Computed properties of Ti8Cd2CuAg (Pmm2)

Ti8Cd2CuAg was derived from Ti2Au (I4/mmm; itself a constructed crystal) by making a 2 + 2 superlattice of Au and Cd (100) planes, then replacing Au by Ag, then replacing 50% of the Ag by Cu in an ordered pattern.

Structure relaxed by r2SCAN in our DFT code. Also run on that structure: the hybrid HSE06 (our DFT code). Relaxed separately: PBEsol (our DFT code) and the machine-learned potential PET-OMat-S.

Computing times, on virtual CPUs of a shared AMD EPYC server
Method | k-points | One run
r2SCAN (our DFT code) | 12×6×3 | 2.3 min on 1 CPU
r2SCAN (VASP) | 12×6×3 | not given
PBEsol (our DFT code) | 12×6×3 | 88 s on 1 CPU
r2SCAN (our DFT code, second run) | 12×6×3 | 2.1 min on 1 CPU
HSE06 (our DFT code) | 11×6×3 | 95 s on 8 CPUs
HISS (our DFT code) | 11×6×3 | 94 s on 8 CPUs
PET-OMat-S | n/a | under 1 s on 1 CPU
One run is the wall time to compute the 12-atom cell from scratch, at fixed geometry with those k-points, plus any analysis of its bands, orbitals and charges, which differs between methods.

HSE06 tends to make a metal's bands too wide and its moments too large, so a GGA is often nearer to measurement. The density of states is a broadened average over interpolated bands, and can be 20% or more from the value at the Fermi level itself.

{"space_group": "Pmm2 (No. 25)", "abc_angstrom": [2.967, 11.688, 5.941], "angles": [90, 90, 90], "sites": [["Ti", "2g", 0, 0.316, 0.0032], ["Ti", "2g", 0, 0.3248, 0.4954], ["Ti", "2h", 0.5, 0.1625, 0.7354], ["Ti", "2h", 0.5, 0.1604, 0.2648], ["Cd", "1a", 0, 0, 0.9979], ["Cu", "1a", 0, 0, 0.5018], ["Cd", "1d", 0.5, 0.5, 0.756], ["Ag", "1d", 0.5, 0.5, 0.2467]]}

Property | r2SCAN | HSE06 | PBEsol | PET-OMat-S
Formation energy (eV/atom) | −0.055 | n/a | −0.067 | −0.068
Volume per atom (Å³) | 17.17 | n/a | 16.66 | 17.40
Bulk modulus (GPa) | n/a | n/a | 116 | 98
Density of states within 0.4 eV of E_F (states/eV per atom) | 0.88 | 0.58 | 0.92 | n/a
Shear modulus (GPa) | n/a | n/a | 39 | 35
Debye temperature from elasticity (K) | n/a | n/a | 321 | 306

It has no band gap in r2SCAN, and the states at the Fermi level are mainly Ti d. It has none in HSE06 or HISS either.

At 0 K, PBEsol finds no imaginary vibration at the zone centre.